Relaxed point defects in Ag2SnTe2Se (Cmc21)

Each is one defect in a periodic cell, named by the atoms that it adds and removes. Nearby atoms may have rearranged, and its site needn't be the most stable one. Unless it was free, the lattice is the bulk crystal's, which may come from another functional.

One interstitial Li atom (Ag16LiSe8Sn8Te16, charge -1), relaxed in r2SCAN+rVV10:
49
Lattice="0 -7.6246 7.2447 0 -7.6246 -7.2447 13.4554 0 0" pbc="T T T"
Se 13.453 -10.175 -4.664
Se 6.748 -6.262 -4.503
Te 2.303 -6.181 -4.54
Te 11.163 -6.22 -4.547
Te 9.053 -10.035 -4.281
Te 4.41 -10.081 -4.246
Ag 8.904 -4.691 -3.784
Sn 13.45 -5.023 -3.677
Ag 4.633 -4.747 -3.732
Ag 1.963 -8.728 -3.586
Sn 6.722 -8.712 -3.605
Ag 11.515 -8.747 -3.538
Te 9.048 -5.158 -1.062
Te 8.904 -13.028 -0.965
Se 0.022 -12.716 -1.006
Se 6.753 -8.885 -0.994
Te 4.397 -5.119 -1.014
Se 13.453 -5.126 -0.997
Te 2.227 -1.376 -0.975
Te 4.561 -12.982 -0.899
Te 2.294 -9.075 -0.878
Te 11.223 -1.363 -0.929
Te 11.165 -9.069 -0.841
Sn 6.719 -6.368 -0.282
Se 6.731 -1.615 -0.331
Sn 0.001 -2.653 -0.087
Ag 2.134 -14.035 -0.018
Ag 11.355 -13.989 -0.036
Ag 8.831 -10.462 -0.037
Ag 4.674 -10.373 -0.017
Sn 0.006 -10.282 -0.024
Ag 2.154 -6.456 -0.032
Ag 11.309 -6.427 0
Sn 6.732 -14.339 0.121
Ag 4.337 -2.654 0.229
Ag 9.122 -2.723 0.202
Li 6.721 -3.588 1.551
Se 6.724 -6.081 2.248
Se 13.438 -10.196 2.648
Te 8.748 -9.757 2.605
Te 4.68 -9.802 2.664
Te 2.225 -6.323 2.722
Te 11.212 -6.373 2.757
Ag 2.217 -9.019 3.496
Ag 8.859 -5.125 3.517
Ag 11.195 -9.079 3.555
Ag 4.605 -5.19 3.583
Sn 13.44 -5.004 3.555
Sn 6.716 -8.303 4.03

One interstitial Li atom (Ag16LiSe8Sn8Te16, atomic moments summing to 0.7 μB), relaxed in r2SCAN+rVV10:
49
Lattice="0 -7.6246 7.2447 0 -7.6246 -7.2447 13.4554 0 0" pbc="T T T"
Se 13.442 -10.21 -4.648
Se 6.725 -6.285 -4.537
Te 11.182 -6.264 -4.526
Te 2.289 -6.212 -4.541
Te 9.009 -10.011 -4.395
Te 4.431 -10.06 -4.342
Sn 13.453 -5.015 -3.685
Ag 8.885 -4.926 -3.668
Ag 1.971 -8.772 -3.631
Ag 11.477 -8.813 -3.552
Sn 6.713 -8.72 -3.605
Ag 4.606 -4.936 -3.595
Se 0.015 -12.703 -0.994
Se 6.753 -8.918 -0.977
Se 0.001 -5.102 -1.012
Te 2.237 -1.374 -0.951
Te 4.512 -12.878 -0.895
Te 8.96 -12.928 -0.949
Te 2.27 -9.02 -0.913
Te 9.022 -5.159 -0.936
Te 4.433 -5.119 -0.878
Te 11.222 -1.355 -0.91
Te 11.192 -9.002 -0.845
Se 6.729 -1.409 -0.625
Sn 6.723 -6.435 -0.18
Sn 0.002 -2.653 -0.069
Ag 2.129 -14.03 -0.028
Ag 11.361 -13.994 -0.013
Sn 0.008 -10.264 -0.033
Ag 4.622 -10.26 -0.035
Ag 8.875 -10.348 -0.048
Ag 2.112 -6.431 -0.016
Ag 11.351 -6.384 0.025
Sn 6.732 -14.161 0.052
Ag 8.986 -2.615 0.099
Ag 4.474 -2.55 0.152
Li 6.72 -3.687 1.517
Se 6.737 -6.234 2.4
Se 13.449 -10.189 2.633
Te 4.542 -10.011 2.691
Te 8.897 -9.984 2.668
Te 2.258 -6.271 2.723
Te 11.198 -6.306 2.764
Ag 2.165 -8.91 3.538
Ag 11.282 -8.951 3.589
Ag 4.644 -5.123 3.609
Ag 8.837 -5.06 3.55
Sn 13.452 -5.022 3.579
Sn 6.716 -8.653 3.795

One interstitial Li atom (Ag32LiSe16Sn16Te32, charge +1), relaxed in r2SCAN+rVV10:
97
Lattice="0 -15.2491 0 -13.4554 -7.6246 0 0 -7.6246 -14.4894" pbc="T T T"
Ag -11.355 -29.211 -14.478
Ag -2.094 -21.604 -14.462
Ag -8.846 -17.799 -14.484
Ag -4.594 -17.793 -14.461
Ag -11.357 -21.606 -14.45
Se -0.006 -17.828 -11.872
Se -6.734 -14.014 -11.871
Se -0.012 -10.203 -11.873
Te -9.003 -25.351 -11.774
Se -6.735 -21.63 -11.811
Te -2.261 -13.897 -11.755
Te -4.443 -10.125 -11.763
Te -11.171 -21.544 -11.714
Te -2.278 -21.52 -11.722
Te -8.992 -17.719 -11.738
Te -4.46 -17.748 -11.72
Te -11.186 -13.917 -11.741
Sn -6.719 -24.117 -10.964
Sn -13.45 -27.898 -10.91
Ag -11.364 -24.164 -10.874
Sn -13.446 -20.274 -10.912
Ag -11.365 -16.529 -10.896
Sn -6.722 -16.463 -10.917
Ag -2.104 -16.511 -10.91
Ag -8.823 -12.702 -10.879
Ag -4.633 -12.723 -10.872
Ag -2.098 -8.89 -10.884
Ag -8.834 -20.305 -10.817
Ag -4.629 -20.336 -10.793
Se -6.716 -8.995 -8.281
Se -13.444 -20.304 -8.235
Te -2.227 -16.57 -8.162
Se -6.72 -16.488 -8.224
Se -13.454 -12.682 -8.233
Te -11.189 -24.2 -8.129
Te -8.956 -20.365 -8.059
Te -11.231 -16.576 -8.148
Te -9.005 -12.788 -8.14
Te -4.457 -12.803 -8.13
Te -2.271 -8.946 -8.142
Te -4.513 -20.372 -8.038
Sn -6.737 -21.814 -7.374
Sn -13.439 -25.48 -7.291
Sn -6.735 -14.021 -7.285
Sn -0.022 -10.228 -7.291
Ag -2.11 -6.339 -7.253
Ag -11.342 -21.585 -7.243
Ag -8.887 -17.696 -7.245
Ag -4.556 -17.687 -7.236
Ag -11.362 -13.964 -7.233
Ag -2.081 -13.969 -7.24
Ag -8.864 -10.188 -7.233
Ag -4.578 -10.198 -7.233
Li -6.719 -19.016 -5.755
Se -6.74 -6.432 -4.685
Se -6.738 -13.946 -4.598
Se -13.43 -10.22 -4.619
Se -0.035 -10.219 -4.618
Te -11.191 -21.527 -4.504
Te -8.949 -17.681 -4.471
Te -4.494 -17.703 -4.465
Te -11.177 -13.932 -4.502
Te -2.276 -13.92 -4.506
Te -9 -10.067 -4.496
Te -4.444 -10.094 -4.496
Te -2.261 -6.259 -4.511
Ag -8.808 -20.34 -3.65
Sn -13.438 -12.663 -3.651
Sn -0.009 -12.663 -3.653
Ag -11.434 -16.528 -3.611
Ag -2.017 -16.515 -3.615
Sn -6.718 -16.346 -3.572
Ag -8.86 -12.67 -3.605
Ag -4.607 -12.694 -3.596
Ag -11.368 -8.875 -3.606
Sn -6.715 -8.882 -3.61
Ag -2.092 -8.859 -3.616
Ag -4.657 -5.114 -3.647
Se -13.436 -12.69 -0.982
Se -0.001 -12.692 -0.983
Te -8.997 -20.415 -0.911
Te -11.194 -16.588 -0.883
Te -2.269 -16.58 -0.891
Se -6.716 -16.48 -0.925
Te -9.008 -12.784 -0.868
Te -4.458 -12.783 -0.856
Te -11.197 -8.956 -0.868
Te -2.264 -8.953 -0.88
Se -6.715 -8.899 -0.946
Te -4.467 -5.175 -0.906
Sn -0.002 -10.229 -0.057
Sn -6.732 -6.418 -0.054
Sn -0.005 -2.601 -0.058
Ag -8.839 -17.81 -0.027
Ag -4.604 -17.816 -0.013
Sn -6.732 -14 0.001
Ag -2.091 -6.341 -0.006
